Relaxed structures: Im-3m Na(100) on Cmcm VB(010)

1 cell of Na(100) on 2 of VB(010), with [010] along [101]; the film is strained by +2.5% and −0.1% in the plane and −1.0% along its normal. The learned potential PET-MAD placed the film on the substrate, for up to three pairs of terminations. DFT then relaxed up to 6 Å on each side of the interface, with the rest of the substrate held and the rest of the film rigid, and the same atoms of each slab alone.

The interface (B12Na6V12), relaxed in r2SCAN+rVV10:
30
Lattice="2.9552 3.0308 0 -2.9552 3.0308 0 0 0 35.84" pbc="T T F"
V -0.74 3.031 6.941
V 2.216 3.031 6.941
B 0.739 1.512 7.508
B 0.739 4.543 7.508
B -0.74 1.516 8.514
B -0.74 4.546 8.514
V -2.216 3.031 9.196
V 0.739 3.031 9.196
V -0.739 1.516 10.834
V -0.739 4.547 10.834
B -2.216 3.031 11.5
B 0.739 3.031 11.5
B -0.739 3.031 12.506
B 2.216 3.031 12.506
V 0.74 1.516 13.177
V 0.738 4.546 13.177
V -0.739 3.034 14.829
V 2.217 3.028 14.83
B 0.74 1.516 15.523
B 0.738 4.546 15.523
B -0.739 1.514 16.489
B -0.738 4.548 16.505
V -2.211 3.032 17.154
V 0.735 3.03 17.155
Na -0.737 4.549 19.475
Na -0.736 1.518 20.407
Na -0.732 4.544 22.911
Na -0.732 1.511 25.056
Na -0.744 4.527 27.116
Na -0.744 1.5 29.185

The strained slab of Im-3m Na(100) alone (Na6), relaxed in r2SCAN+rVV10:
6
Lattice="2.9552 3.0308 0 -2.9552 3.0308 0 0 0 24" pbc="T T F"
Na -0.719 4.536 6.585
Na -0.721 1.507 8.707
Na -0.726 4.539 10.858
Na -0.729 1.511 13.042
Na -0.741 4.527 15.103
Na -0.741 1.5 17.172

The interface (B12Na6V12), relaxed in r2SCAN+rVV10:
30
Lattice="2.9552 3.0308 0 -2.9552 3.0308 0 0 0 36" pbc="T T F"
B -0.736 3.029 6.575
B 2.22 3.029 6.575
V 0.741 1.515 6.925
V 0.741 4.546 6.925
V -0.738 3.03 8.682
V 2.217 3.03 8.682
B 0.739 1.514 9.304
B 0.739 4.545 9.304
B -0.739 1.515 10.334
B -0.739 4.546 10.334
V -2.216 3.031 11.007
V 0.739 3.031 11.007
V -0.739 1.514 12.636
V -0.739 4.545 12.634
B -2.219 3.029 13.304
B 0.74 3.03 13.304
B -0.74 3.029 14.345
B 2.216 3.028 14.355
V 0.738 1.513 14.968
V 0.738 4.544 14.971
V -0.74 3.024 16.657
V 2.215 3.027 16.703
B 0.729 1.515 17.149
B 0.743 4.545 17.159
Na -0.812 3.951 19.426
Na -0.824 0.918 21.278
Na -0.831 3.934 23.362
Na -0.835 0.893 25.625
Na -0.846 3.909 27.686
Na -0.846 0.882 29.755
